Relaxed point defects in HfP2S6 (P42/m)

Each is one defect in a periodic cell, named by the atoms that it adds and removes. Nearby atoms may have rearranged, and its site needn't be the most stable one. Unless it was free, the lattice is the bulk crystal's, which may come from another functional.

One interstitial S atom (Hf8P16S49, charge +1, atomic moments summing to 0.7 μB), loosely relaxed in r2SCAN+rVV10:
73
Lattice="-13.3493 0 0 0 -13.3493 0 -6.6746 -6.6746 9.5046" pbc="T T T"
S -7.801 -11.991 0.002
P -2.222 -7.141 0.03
S -0.794 -5.704 0.025
P -9.032 -0.257 0.002
S -12.947 -8.809 0.96
S -8.59 -8.122 1.649
S -11.363 -11.857 1.711
S -4.675 -11.835 1.705
S -11.274 -5.62 1.743
S -4.555 -5.259 1.665
S -8.796 -1.285 1.706
S -2.092 -1.342 1.686
S -2.271 -8.007 1.868
Hf -13.372 -13.334 2.342
Hf -6.737 -13.247 2.34
Hf -6.59 -6.658 2.359
Hf -13.442 -6.759 2.573
S -5.426 -2.038 2.829
S -11.95 -15.388 2.957
S -14.724 -11.243 3.047
S -8.111 -4.683 2.969
S -14.748 -4.612 3.002
S -8.164 -11.257 3.126
S -5.269 -8.729 3.083
S -11.728 -8.617 3.404
P -6.358 -15.629 4.578
P -12.936 -15.612 4.69
S -14.541 -14.379 4.707
S -7.95 -14.386 4.743
S -5.46 -12.281 4.726
S -5.453 -5.581 4.697
P -7.091 -4.388 4.671
P -13.747 -4.349 4.726
S -12.08 -12.269 4.757
P -13.722 -11.088 4.777
P -7.067 -11.041 4.793
P -6.318 -8.929 4.784
S -14.625 -7.772 4.814
S -7.922 -7.699 4.754
S -12.166 -5.626 4.772
P -12.999 -8.987 4.929
S -5.167 -15.374 6.168
S -11.852 -15.386 6.366
S -14.819 -4.569 6.408
S -8.118 -4.585 6.383
S -14.761 -11.379 6.465
S -8.022 -11.336 6.542
S -5.293 -8.658 6.488
S -12.072 -8.727 6.676
Hf -6.623 -13.419 7.02
Hf -13.221 -13.344 7.086
Hf -6.73 -6.623 7.111
Hf -13.407 -6.574 7.185
S -18.071 -18.493 7.788
S -11.361 -18.5 7.799
S -15.235 -14.78 7.761
S -17.917 -11.982 7.77
S -11.185 -11.952 7.757
S -15.458 -7.979 7.815
S -8.781 -8.005 7.776
S -8.586 -14.915 7.877
S -18.401 -14.928 8.974
P -17.555 -13.029 9.436
P -17.805 -19.528 9.489
P -11.111 -19.531 9.502
S -7.789 -18.717 9.481
S -12.168 -14.606 9.47
P -15.445 -13.742 9.462
P -10.97 -12.976 9.468
S -14.244 -12.123 9.474
S -19.013 -7.809 9.487
S -12.381 -7.765 9.496
P -9.015 -6.977 9.488

One interstitial S atom (Hf8P16S49, charge +3, atomic moments summing to 0.7 μB), loosely relaxed in r2SCAN+rVV10:
73
Lattice="-13.3493 0 0 0 -13.3493 0 -6.6746 -6.6746 9.5046" pbc="T T T"
P -4.472 -12.865 0
S -1.184 -12.061 0.027
S -7.771 -11.893 0.008
S -5.456 -7.956 0.002
P -8.723 -7.213 0.001
P -2.147 -7.17 0.002
S -7.616 -5.522 0.007
S -5.75 -1.094 0.001
P -2.392 -0.344 0.014
P -11.125 -12.755 0.168
S -11.718 -8.688 0.403
S -4.678 -11.826 1.705
S -8.485 -8.174 1.738
S -1.954 -8.21 1.711
S -11.217 -5.752 1.72
S -4.477 -5.277 1.681
S -2.114 -1.393 1.699
S -8.806 -1.226 1.656
S -11.441 -11.761 1.843
Hf -6.755 -13.178 2.341
Hf -13.481 -13.306 2.432
Hf -6.541 -6.621 2.373
Hf -13.439 -6.707 2.577
S -11.969 -15.32 2.941
S -5.418 -15.316 2.855
S -14.736 -4.601 3.002
S -8.064 -4.625 3.005
S -8.157 -11.16 3.077
S -5.164 -8.641 3.142
S -14.88 -11.286 3.155
S -11.897 -8.651 3.356
P -6.376 -15.541 4.599
P -12.922 -15.584 4.688
S -14.568 -14.402 4.738
S -8.002 -14.322 4.683
S -5.502 -12.175 4.743
P -7.09 -10.915 4.748
S -5.403 -5.514 4.749
P -13.709 -4.322 4.715
P -7.044 -4.34 4.707
S -12.166 -12.236 4.806
P -6.274 -8.833 4.798
S -14.691 -7.696 4.806
S -7.894 -7.617 4.786
S -12.143 -5.613 4.764
P -13.828 -11.077 4.852
P -13.107 -8.966 4.925
S -5.138 -15.092 6.126
S -11.82 -15.366 6.349
S -14.801 -4.525 6.386
S -8.077 -4.522 6.433
S -8.147 -11.16 6.458
S -14.796 -11.387 6.58
S -5.311 -8.608 6.552
S -12.141 -8.714 6.666
Hf -6.832 -13.21 6.907
Hf -13.229 -13.362 7.129
Hf -6.827 -6.634 7.146
Hf -13.413 -6.542 7.136
S -11.352 -18.512 7.796
S -15.155 -14.932 7.821
S -8.576 -14.87 7.78
S -17.923 -12.348 7.772
S -11.167 -11.991 7.786
S -8.81 -8.016 7.78
S -15.593 -7.777 7.763
S -18.048 -18.187 7.912
S -19.29 -16.559 8.573
P -17.556 -13.336 9.467
P -10.921 -13.016 9.494
S -7.429 -12.372 9.48
S -18.984 -7.695 9.471
P -15.689 -6.805 9.503

One interstitial S atom (Hf8P16S49, charge -1, atomic moments summing to 0.7 μB), loosely relaxed in r2SCAN+rVV10:
73
Lattice="-13.3493 0 0 0 -13.3493 0 -6.6746 -6.6746 9.5046" pbc="T T T"
P -4.482 -13.107 0.002
S -12.225 -7.85 0.006
S -5.577 -7.818 0.002
P -2.233 -7.014 0.003
P -11.025 -6.216 0
P -4.322 -6.233 0.012
S -5.755 -1.344 0.007
S -4.648 -12.07 1.715
S -1.985 -8.059 1.698
S -8.666 -7.883 1.734
S -11.295 -5.2 1.71
S -4.535 -5.202 1.717
S -2.217 -1.616 1.697
S -8.881 -1.315 1.714
S -11.632 -11.857 1.763
Hf -13.386 -13.659 2.042
Hf -6.725 -13.422 2.414
Hf -13.309 -6.636 2.383
Hf -6.588 -6.558 2.401
S -11.894 -15.467 3.034
S -14.681 -11.461 2.965
S -8.072 -11.305 3.014
S -5.251 -8.69 3.033
S -5.333 -15.455 3.07
S -11.937 -8.678 3.052
S -14.741 -4.637 3.088
S -8.123 -4.636 3.12
S -5.391 -5.58 4.628
S -14.528 -14.417 4.711
S -7.948 -14.422 4.746
S -5.448 -12.332 4.748
P -13.712 -11.137 4.681
P -7.033 -11.068 4.716
P -13.022 -8.999 4.716
P -6.272 -8.962 4.744
P -6.349 -15.673 4.794
P -12.925 -15.623 4.754
S -7.882 -7.759 4.806
S -14.617 -7.74 4.753
S -12.108 -5.656 4.759
P -7.055 -4.457 4.819
P -13.689 -4.383 4.783
S -12.029 -12.219 4.916
S -14.807 -11.323 6.365
S -8.087 -11.316 6.411
S -12.018 -8.776 6.446
S -11.897 -15.353 6.459
S -5.277 -15.354 6.465
S -5.233 -8.794 6.455
S -8.048 -4.775 6.523
S -14.737 -4.615 6.482
Hf -6.647 -13.307 7.125
Hf -13.25 -13.225 7.096
Hf -13.403 -6.738 7.084
Hf -6.733 -6.963 7.396
S -18.297 -18.549 7.718
S -11.331 -18.741 7.797
S -8.675 -14.729 7.807
S -15.338 -14.551 7.758
S -17.984 -11.872 7.797
S -11.217 -11.859 7.824
S -8.894 -8.298 7.803
S -15.562 -7.982 7.774
S -7.933 -18.978 9.488
S -14.215 -18.932 9.502
P -17.383 -18.701 9.498
S -16.099 -17.15 9.485
P -15.559 -13.565 9.498
S -7.688 -12.073 9.501
S -14.316 -11.969 9.502
S -19.073 -8.002 9.488
P -9.123 -7.272 9.5
P -15.77 -6.971 9.499

One interstitial S atom (Hf8P16S49, charge -3, atomic moments summing to 0.6 μB), loosely relaxed in r2SCAN+rVV10:
73
Lattice="-13.3493 0 0 0 -13.3493 0 -6.6746 -6.6746 9.5046" pbc="T T T"
P -4.465 -12.892 0.007
S -12.267 -7.884 0.03
S -7.696 -5.548 0.025
S -1.019 -5.422 0.034
P -8.925 -7.145 0.136
P -10.999 -6.315 0.146
P -9.092 -0.714 0.276
S -7.955 -2.354 1.002
S -11.769 -11.324 1.358
S -2.025 -8.113 1.621
S -4.597 -5.267 1.602
S -2.048 -1.211 1.696
S -4.84 -12.035 1.768
S -8.636 -8.13 1.854
S -11.258 -5.334 1.871
Hf -6.958 -13.702 2.122
Hf -13.328 -13.056 2.157
S -9.521 -13.537 2.308
Hf -13.394 -6.664 2.425
Hf -6.588 -6.676 2.435
S -12.251 -15.333 2.916
S -8.02 -4.662 3.047
S -5.123 -15.374 3.054
S -14.963 -11.294 3.112
S -7.822 -11.309 3.111
S -11.969 -8.685 3.086
S -14.842 -4.645 3.076
S -5.12 -8.648 3.158
S -12.191 -12.282 4.559
P -13.117 -15.594 4.702
P -6.155 -15.598 4.739
S -7.752 -14.379 4.714
P -13.803 -11.076 4.732
S -14.648 -7.72 4.652
S -5.386 -5.601 4.656
P -6.978 -4.346 4.736
P -6.832 -11.047 4.804
P -13.047 -8.958 4.759
S -7.824 -7.716 4.802
S -12.196 -5.602 4.752
P -13.801 -4.377 4.785
P -6.186 -8.915 4.857
S -14.749 -14.454 4.994
S -5.178 -12.15 5.082
S -11.915 -15.349 6.314
S -8.111 -4.585 6.37
S -5.14 -15.331 6.456
S -14.72 -11.354 6.508
S -7.969 -11.278 6.472
S -12.015 -8.729 6.45
S -14.827 -4.615 6.483
S -5.214 -8.599 6.578
Hf -13.441 -13.484 7.143
Hf -6.495 -13.238 7.143
Hf -13.534 -6.75 7.217
Hf -6.679 -6.585 7.17
S -18.129 -18.426 7.599
S -15.493 -8.044 7.601
S -8.599 -14.687 7.711
S -11.349 -12.043 7.696
S -11.449 -18.504 7.847
S -8.778 -7.968 7.807
S -15.416 -14.896 7.956
S -17.84 -11.891 7.983
P -17.727 -19.3 9.404
S -7.857 -18.603 9.442
P -8.906 -13.72 9.436
P -11.044 -13.021 9.423
S -12.195 -7.951 9.437
S -14.459 -19.089 9.466
S -12.23 -14.661 9.501
S -19.038 -7.598 9.5
P -9.047 -6.894 9.485

Hf in place of one P atom (Hf9P15S48, charge +1), loosely relaxed in r2SCAN+rVV10:
72
Lattice="-13.3493 0 0 0 -13.3493 0 -6.6746 -6.6746 9.5046" pbc="T T T"
Hf -10.564 -13.142 0.023
S -1.091 -12.139 0.021
S -5.658 -7.88 0.014
P -2.352 -7.033 0.03
P -4.447 -6.257 0.022
S -12.349 -1.336 0.016
P -7.747 -0.775 0.01
P -2.272 -0.437 0.017
S -1.103 -5.431 0.061
S -7.769 -12.145 0.359
S -11.352 -5.244 1.644
S -8.634 -1.56 1.61
S -8.759 -8.072 1.696
S -2.097 -8.092 1.712
S -4.687 -5.226 1.727
S -2.067 -1.443 1.718
S -4.754 -12.101 1.761
S -11.331 -11.909 1.85
Hf -13.238 -13.396 2.3
Hf -13.38 -6.684 2.289
Hf -6.737 -6.632 2.391
Hf -6.943 -13.097 2.777
S -11.99 -8.775 2.803
S -5.448 -15.189 3.009
S -14.77 -11.434 3.037
S -11.919 -15.467 3.058
S -5.355 -8.719 3.051
S -14.768 -4.663 3.083
S -8.197 -4.625 3.079
S -8.397 -11.152 3.335
P -12.902 -9.09 4.545
S -12.022 -5.622 4.644
P -6.421 -15.577 4.733
P -13.72 -11.168 4.714
S -14.493 -7.817 4.668
S -7.954 -7.628 4.745
S -5.492 -5.543 4.697
P -13.686 -4.421 4.749
P -12.951 -15.658 4.779
S -14.586 -14.484 4.781
S -8.064 -14.346 4.831
S -12.126 -12.402 4.824
S -5.579 -12.148 4.799
P -6.35 -8.835 4.787
P -7.129 -4.363 4.761
P -7.183 -10.892 4.933
S -11.687 -8.815 6.136
S -5.323 -15.295 6.383
S -14.734 -11.272 6.442
S -11.928 -15.418 6.488
S -5.261 -8.623 6.46
S -14.662 -4.813 6.464
S -8.091 -4.579 6.504
S -8.113 -11.195 6.667
Hf -13.069 -6.808 6.708
Hf -13.369 -13.37 7.128
Hf -6.737 -13.308 7.189
Hf -6.575 -6.556 7.238
S -11.369 -18.599 7.814
S -18 -18.479 7.752
S -15.428 -14.763 7.781
S -8.772 -14.731 7.831
S -18.013 -11.902 7.767
S -11.362 -11.906 7.82
S -8.726 -8.038 7.776
S -15.277 -7.944 7.784
S -12.358 -8.053 9.141
S -19.019 -14.551 9.417
P -11.109 -19.661 9.5
P -15.669 -13.73 9.486
P -17.764 -12.952 9.454
S -14.453 -12.109 9.499

Hf in place of one P atom (Hf9P15S48, charge +3), loosely relaxed in r2SCAN+rVV10:
72
Lattice="-13.3493 0 0 0 -13.3493 0 -6.6746 -6.6746 9.5046" pbc="T T T"
S -1.237 -12.234 0.029
P -8.977 -7.071 0.037
P -2.284 -7.08 0.032
P -4.385 -6.346 0.022
S -12.453 -1.386 0.046
S -5.599 -7.984 0.076
S -1.098 -5.425 0.062
P -7.83 -0.748 0.05
Hf -10.625 -13.287 0.151
S -7.86 -12.123 0.393
S -11.322 -5.192 1.62
S -4.788 -12.074 1.731
S -2.013 -8.115 1.722
S -4.634 -5.266 1.701
S -8.712 -1.527 1.673
S -2.283 -1.548 1.69
S -11.738 -11.729 1.839
S -8.703 -8.041 1.77
Hf -13.552 -13.561 2.229
Hf -13.376 -6.596 2.266
Hf -6.646 -6.66 2.449
Hf -6.94 -13.096 2.809
S -11.854 -8.584 2.831
S -5.477 -15.205 2.984
S -14.911 -11.421 3.04
S -11.999 -2.123 2.967
S -5.26 -8.719 3.137
S -14.788 -4.602 3.076
S -8.094 -4.648 3.08
S -8.334 -11.088 3.332
S -11.788 -12.196 3.91
P -13.58 -11.086 4.459
P -12.853 -8.972 4.496
P -6.396 -15.572 4.744
S -14.512 -7.804 4.657
S -12.057 -5.568 4.662
P -12.906 -15.629 4.766
S -14.456 -14.329 4.802
S -5.545 -12.15 4.798
P -6.293 -8.834 4.847
S -7.896 -7.616 4.803
S -5.418 -5.519 4.84
P -13.726 -4.376 4.754
P -7.077 -4.364 4.793
S -8.037 -14.336 4.867
P -7.145 -10.889 4.962
S -11.721 -8.782 6.148
S -11.798 -15.376 6.417
S -5.256 -15.293 6.363
S -14.167 -11.345 6.361
S -14.732 -4.768 6.458
S -8.113 -4.576 6.504
S -5.258 -8.607 6.554
S -8.088 -11.216 6.679
Hf -13.163 -6.778 6.696
Hf -6.678 -13.315 7.188
Hf -6.694 -6.595 7.247
Hf -13.376 -13.578 7.332
S -17.919 -11.928 7.736
S -8.812 -8.098 7.741
S -11.423 -18.602 7.794
S -8.695 -14.775 7.839
S -11.346 -12.039 7.795
S -15.438 -14.899 7.893
S -15.459 -7.899 7.858
S -18.139 -18.453 8.126
S -12.49 -8.056 9.133
S -18.993 -14.53 9.412
S -14.403 -12.15 9.439
P -11.226 -19.662 9.479
P -17.734 -12.938 9.453
P -9.119 -7.189 9.478

Hf in place of one P atom (Hf9P15S48, charge -1), loosely relaxed in r2SCAN+rVV10:
72
Lattice="-13.3493 0 0 0 -13.3493 0 -6.6746 -6.6746 9.5046" pbc="T T T"
P -4.393 -12.868 -0.001
Hf -10.73 -12.618 0.001
S -7.95 -12.333 0.001
S -12.302 -7.882 0
P -11.063 -6.282 0.003
P -4.394 -6.319 0.004
S -7.719 -5.465 0.003
S -1.072 -5.421 0
S -5.565 -1.167 0.001
P -8.847 -0.917 0.008
S -4.703 -11.859 1.704
S -8.732 -8.104 1.694
S -2.02 -8.081 1.701
S -4.633 -5.294 1.711
S -11.302 -5.246 1.706
S -8.342 -1.81 1.738
S -2.044 -1.258 1.701
S -11.471 -11.581 1.946
Hf -13.277 -13.22 2.286
Hf -6.644 -13.399 2.386
Hf -6.679 -6.71 2.393
Hf -13.354 -6.639 2.384
S -11.993 -15.356 2.981
S -8.068 -11.348 3.035
S -11.926 -8.63 3.048
S -5.117 -15.342 3.107
S -14.786 -11.273 3.1
S -5.234 -8.716 3.104
S -8.087 -4.677 3.052
S -14.782 -4.62 3.06
P -12.986 -15.603 4.716
P -6.239 -15.629 4.749
S -7.868 -14.414 4.74
S -7.946 -7.745 4.693
S -5.462 -5.674 4.659
S -12.116 -5.599 4.734
P -7.031 -4.398 4.735
S -14.607 -14.412 4.797
S -5.435 -12.269 4.778
P -13.711 -11.068 4.773
P -7.054 -11.055 4.752
P -12.925 -8.948 4.758
P -6.323 -8.934 4.784
S -14.555 -7.734 4.761
P -13.725 -4.373 4.752
S -12.132 -12.334 4.854
S -11.904 -15.381 6.399
S -8.116 -11.304 6.441
S -11.81 -8.663 6.404
S -8.109 -4.596 6.407
S -5.242 -15.303 6.459
S -14.768 -11.35 6.456
S -5.333 -8.688 6.52
S -14.747 -4.657 6.466
Hf -13.347 -13.373 7.11
Hf -6.675 -13.315 7.122
Hf -13.331 -6.714 7.119
Hf -6.6 -6.545 7.221
S -18.144 -18.257 7.557
S -15.058 -8.448 7.749
S -11.384 -18.527 7.804
S -15.41 -14.762 7.791
S -8.697 -14.754 7.798
S -11.316 -11.951 7.814
S -17.985 -11.912 7.81
S -8.72 -7.934 7.799
S -7.777 -18.615 9.503
S -12.282 -14.615 9.503
P -15.636 -13.736 9.5
P -8.953 -13.722 9.502
S -19.024 -7.721 9.503
P -8.959 -6.908 9.501

Hf in place of one P atom (Hf9P15S48, charge -3), loosely relaxed in r2SCAN+rVV10:
72
Lattice="-13.3493 0 0 0 -13.3493 0 -6.6746 -6.6746 9.5046" pbc="T T T"
P -2.278 -7.011 0.026
P -11.054 -6.231 0.041
S -1.107 -5.361 0.034
P -4.425 -12.891 0.057
S -12.345 -7.796 0.15
S -5.568 -1.196 0.197
P -8.846 -0.91 0.233
S -8.746 -8.319 1.508
S -2.021 -1.233 1.619
S -4.728 -5.328 1.695
S -4.634 -11.877 1.77
S -11.465 -11.556 1.771
S -2.043 -8.018 1.755
S -11.311 -5.234 1.766
S -8.268 -1.683 2.014
Hf -13.274 -13.185 2.174
Hf -6.788 -6.797 2.34
Hf -13.345 -6.588 2.404
Hf -6.277 -13.633 2.761
S -11.987 -15.318 2.894
S -8.469 -5.141 2.897
S -7.938 -11.561 3.039
S -14.743 -11.216 3.032
S -5.275 -8.784 3.021
S -11.965 -8.602 3.142
S -14.798 -4.578 3.051
S -4.761 -15.403 3.429
P -7.294 -4.305 4.405
S -5.711 -5.688 4.5
P -12.951 -15.568 4.646
S -8.034 -7.9 4.589
S -14.56 -14.363 4.718
P -6.992 -11.103 4.74
P -13.717 -11.038 4.742
P -6.346 -8.98 4.708
S -12.141 -5.579 4.723
P -13.722 -4.331 4.728
S -12.099 -12.249 4.79
P -12.986 -8.91 4.843
S -5.286 -12.197 4.887
S -14.634 -7.718 4.89
S -7.538 -14.482 4.977
P -5.916 -15.816 5.153
S -8.29 -4.634 6.209
S -11.853 -15.348 6.317
S -14.802 -11.368 6.397
S -8.072 -11.286 6.423
S -5.359 -8.608 6.419
S -14.762 -4.591 6.436
S -11.908 -8.635 6.511
S -4.895 -14.911 6.736
Hf -6.711 -6.421 6.955
Hf -13.309 -13.348 7.067
Hf -6.597 -13.266 7.201
Hf -13.522 -6.724 7.224
S -18.183 -18.252 7.378
S -15.321 -14.766 7.697
S -8.759 -7.898 7.714
S -11.287 -11.932 7.794
S -11.521 -18.574 7.864
S -8.639 -14.74 7.853
S -18.008 -11.698 7.981
S -15.036 -8.589 8.025
Hf -17.464 -19.338 9.34
S -14.772 -18.991 9.312
S -7.83 -18.563 9.419
S -12.241 -14.646 9.395
P -15.632 -13.797 9.426
S -14.37 -12.212 9.397
S -19.098 -7.716 9.411
P -8.977 -6.878 9.418
P -11.08 -12.995 9.49

Hf in place of one P atom (Hf9P15S48, charge +2, atomic moments summing to 0.6 μB), loosely relaxed in r2SCAN+rVV10:
72
Lattice="-13.3493 0 0 0 -13.3493 0 -6.6746 -6.6746 9.5046" pbc="T T T"
S -1.111 -12.186 0.029
S -5.635 -7.888 0.01
P -2.331 -7.037 0.032
P -4.425 -6.26 0.027
S -12.456 -1.459 0.019
P -7.741 -0.748 0.013
P -2.343 -0.447 0.022
Hf -10.59 -0.05 0.031
S -1.086 -5.43 0.06
S -7.773 -12.132 0.377
S -11.322 -5.246 1.642
S -8.657 -1.557 1.602
S -11.431 -11.892 1.661
S -8.73 -8.086 1.685
S -2.074 -8.094 1.712
S -4.679 -5.234 1.738
S -2.153 -1.457 1.729
S -4.762 -12.084 1.767
Hf -13.352 -13.452 2.319
Hf -13.363 -6.676 2.278
Hf -6.72 -6.652 2.368
Hf -6.951 -13.081 2.792
S -11.957 -8.759 2.798
S -11.923 -15.461 3.033
S -5.476 -15.183 3.004
S -14.794 -11.422 3.04
S -5.335 -8.714 3.062
S -14.75 -4.647 3.062
S -8.118 -4.635 3.089
S -8.398 -11.125 3.339
P -12.885 -9.073 4.53
S -12.012 -5.6 4.645
P -6.42 -15.559 4.747
S -14.558 -14.457 4.748
S -12.07 -12.377 4.679
P -13.684 -11.155 4.678
S -14.48 -7.805 4.655
P -13.684 -4.41 4.736
P -12.932 -15.651 4.773
S -8.066 -14.334 4.843
S -5.582 -12.137 4.8
P -6.331 -8.832 4.793
S -7.927 -7.606 4.782
S -5.436 -5.513 4.849
P -7.096 -4.355 4.8
P -7.186 -10.882 4.944
S -11.685 -8.802 6.133
S -5.305 -15.281 6.384
S -14.642 -11.272 6.442
S -14.672 -4.801 6.449
S -8.114 -17.921 6.515
S -11.9 -15.406 6.472
S -5.26 -8.617 6.484
S -8.107 -11.181 6.681
Hf -13.067 -6.791 6.685
Hf -13.337 -13.38 7.142
Hf -6.726 -13.296 7.196
Hf -6.691 -6.614 7.214
S -11.386 -18.572 7.814
S -15.393 -14.765 7.775
S -8.756 -14.728 7.831
S -17.985 -11.902 7.757
S -11.345 -11.907 7.822
S -8.804 -8.051 7.775
S -15.301 -7.922 7.791
S -18.09 -18.467 7.95
S -12.373 -8.042 9.132
S -19.005 -14.543 9.414
P -17.744 -12.949 9.448
P -11.147 -19.632 9.499
P -15.649 -13.73 9.479
S -14.429 -12.112 9.5

Hf in place of one S atom (Hf9P16S47, charge +2), loosely relaxed in r2SCAN+rVV10:
72
Lattice="-13.3493 0 0 0 -13.3493 0 -6.6746 -6.6746 9.5046" pbc="T T T"
P -10.976 -13.077 0.006
P -4.35 -13.068 0
S -0.959 -12.194 0
Hf -13.236 -8.343 0.012
P -11.236 -6.508 0.004
P -4.536 -6.118 0.001
S -7.891 -5.461 0.004
S -5.508 -1.375 -0.001
P -8.857 -0.487 -0.001
S -1.94 -8.128 1.631
S -11.226 -12.029 1.707
S -4.593 -12.033 1.708
S -8.703 -8.141 1.705
S -11.246 -5.289 1.664
S -4.706 -5.142 1.72
S -8.614 -1.513 1.715
S -1.987 -1.471 1.698
Hf -13.298 -13.406 2.357
Hf -6.607 -13.43 2.422
Hf -6.751 -6.655 2.394
Hf -13.321 -6.376 2.514
S -12.139 -8.639 2.59
S -8.022 -11.36 2.947
S -14.777 -11.388 2.986
S -5.243 -8.644 3.005
S -11.927 -15.445 3.082
S -8.064 -4.568 3.109
S -14.884 -4.526 3.164
S -5.063 -15.323 3.459
P -13.009 -8.976 4.523
S -12.107 -12.287 4.714
P -13.733 -11.095 4.669
P -7.069 -11.007 4.672
P -6.277 -8.921 4.705
S -14.57 -7.704 4.707
S -7.896 -7.704 4.722
S -12.108 -5.535 4.748
P -12.957 -15.598 4.796
S -14.574 -14.38 4.773
S -7.893 -14.379 4.793
S -5.429 -12.211 4.762
S -5.423 -5.608 4.804
P -7.052 -4.42 4.838
P -13.751 -4.334 4.833
P -6.33 -15.651 4.982
S -11.74 -8.644 6.041
S -8.205 -11.197 6.339
S -14.748 -11.24 6.396
S -5.249 -8.763 6.42
S -11.923 -15.321 6.495
S -8.104 -4.712 6.519
S -14.71 -4.688 6.554
S -5.462 -15.31 6.911
Hf -6.65 -13.058 6.989
Hf -13.421 -13.325 7.104
Hf -13.285 -6.75 7.087
Hf -6.616 -6.724 7.15
S -17.907 -18.684 7.822
S -11.27 -18.706 7.797
S -15.386 -14.803 7.784
S -17.93 -11.968 7.848
S -11.386 -11.812 7.788
S -15.298 -8.184 7.785
S -8.661 -8.14 7.798
S -8.606 -14.825 7.886
S -14.303 -18.908 9.501
S -12.295 -14.481 9.503
P -15.723 -13.804 9.501
P -9.074 -13.65 9.502
S -7.402 -12.412 9.501
S -18.904 -7.994 9.502
P -8.913 -7.112 9.501

Hf in place of one S atom (Hf9P16S47, charge +4), relaxed in r2SCAN+rVV10:
72
Lattice="-13.3493 0 0 0 -13.3493 0 -6.6746 -6.6746 9.5046" pbc="T T T"
P -11.164 -12.594 0.035
S -7.744 -11.845 0.03
S -5.568 -8.154 0.013
P -2.063 -7.345 0.003
P -11.133 -6.859 0.016
S -0.895 -5.688 0.047
S -12.385 -0.867 0.052
Hf -13.355 -10.083 0.914
S -8.576 -8.316 1.649
S -2.045 -14.54 1.73
S -8.92 -14.428 1.687
S -4.717 -11.808 1.666
S -11.193 -5.595 1.662
S -4.391 -5.596 1.692
S -11.427 -11.663 1.844
S -1.806 -8.346 1.779
Hf -6.613 -6.839 2.301
Hf -6.771 -13.182 2.395
Hf -13.207 -13.528 2.53
Hf -13.338 -6.464 2.484
S -7.789 -4.624 2.752
S -5.362 -15.261 2.869
S -14.639 -11.311 2.891
S -12.027 -8.748 2.882
S -14.78 -4.507 3.025
S -11.799 -2.151 3.036
S -8.162 -11.199 3.201
S -5.16 -8.731 3.211
P -6.282 -15.566 4.624
P -6.976 -4.344 4.567
S -14.488 -14.45 4.707
S -5.42 -12.18 4.748
P -13.021 -8.945 4.733
S -7.9 -7.638 4.704
S -12.119 -5.593 4.707
P -13.736 -4.36 4.748
P -12.857 -15.673 4.757
S -7.91 -14.355 4.766
S -12.056 -12.294 4.804
P -13.668 -11.081 4.753
S -14.612 -7.716 4.791
P -7.054 -10.973 4.857
P -6.289 -8.866 4.865
S -5.365 -5.523 4.903
S -8.278 -4.547 6.098
S -5.079 -15.312 6.227
S -14.831 -11.404 6.325
S -11.862 -8.653 6.316
S -11.818 -15.402 6.432
S -14.796 -4.611 6.413
S -8.019 -11.302 6.596
S -5.389 -8.526 6.631
Hf -6.512 -13.311 6.944
Hf -6.84 -6.414 6.999
Hf -13.34 -13.447 7.139
Hf -13.364 -6.626 7.104
S -15.3 -14.963 7.728
S -11.36 -18.527 7.753
S -11.169 -12.194 7.81
S -8.745 -7.926 7.803
S -15.57 -7.777 7.789
S -17.866 -12.258 7.879
S -18.46 -17.83 8.213
S -7.83 -15.318 8.183
S -8.09 -18.468 9.167
S -14.392 -12.324 9.395
S -12.434 -7.796 9.402
P -11.207 -19.539 9.479
P -15.605 -13.969 9.455
P -10.965 -13.281 9.477
P -9.089 -6.917 9.503
P -15.693 -6.712 9.481

Hf in place of one S atom (Hf9P16S47, charge -2), loosely relaxed in r2SCAN+rVV10:
72
Lattice="-13.3493 0 0 0 -13.3493 0 -6.6746 -6.6746 9.5046" pbc="T T T"
P -11.025 -13.035 0.001
S -7.7 -12.197 0.021
S -5.943 -8.025 0.025
P -4.571 -6.471 0.005
S -12.277 -1.264 0.013
S -5.556 -1.25 0.008
P -2.219 -0.379 0.007
Hf -13.356 -7.916 0.103
P -2.366 -6.132 0.058
S -0.287 -5.366 0.304
S -10.982 -5.188 1.509
S -4.63 -11.9 1.602
S -8.667 -1.534 1.61
S -11.234 -11.971 1.696
S -8.862 -8.244 1.705
S -2.03 -7.434 1.702
S -4.944 -5.337 1.673
S -1.999 -1.369 1.736
S -12.159 -8.358 2.084
Hf -6.667 -13.399 2.28
Hf -6.854 -6.8 2.285
Hf -13.323 -13.272 2.434
Hf -13.149 -6.175 2.647
S -5.277 -2.083 2.902
S -8.084 -11.35 3.026
S -14.679 -11.208 3.05
S -5.268 -8.715 3.018
S -11.968 -15.369 3.089
S -8.083 -4.649 3.1
S -14.919 -4.471 3.311
S -5.373 -12.336 4.499
S -8.008 -14.504 4.559
P -6.229 -15.557 4.693
S -12.124 -12.339 4.712
P -7.02 -11.107 4.709
P -6.274 -8.99 4.726
S -7.908 -7.79 4.742
S -11.904 -5.24 4.693
P -12.971 -15.538 4.824
S -14.615 -14.358 4.785
P -13.676 -11.021 4.816
P -12.541 -9.114 4.754
S -14.114 -7.702 4.753
S -5.417 -5.647 4.839
P -6.982 -4.365 4.766
P -13.699 -4.266 4.883
S -7.933 -11.476 6.435
S -14.833 -11.344 6.433
S -5.264 -8.762 6.444
S -11.926 -15.308 6.509
Hf -6.43 -13.652 6.516
S -8.059 -4.639 6.453
S -14.59 -4.685 6.609
S -11.896 -8.887 6.705
Hf -13.244 -6.854 7.141
Hf -6.624 -6.665 7.1
Hf -13.542 -13.422 7.225
S -17.858 -12.278 7.502
S -11.232 -18.693 7.719
S -5.707 -15.671 7.71
S -15.384 -8.121 7.726
S -17.891 -18.722 7.77
S -15.481 -14.992 7.797
S -11.59 -12.017 7.841
S -8.634 -8.109 7.824
S -8.621 -14.201 7.972
P -17.898 -13.13 9.387
P -11.003 -19.653 9.457
S -7.674 -18.78 9.499
P -15.834 -13.926 9.471
S -14.636 -12.267 9.476
P -15.609 -7.129 9.454
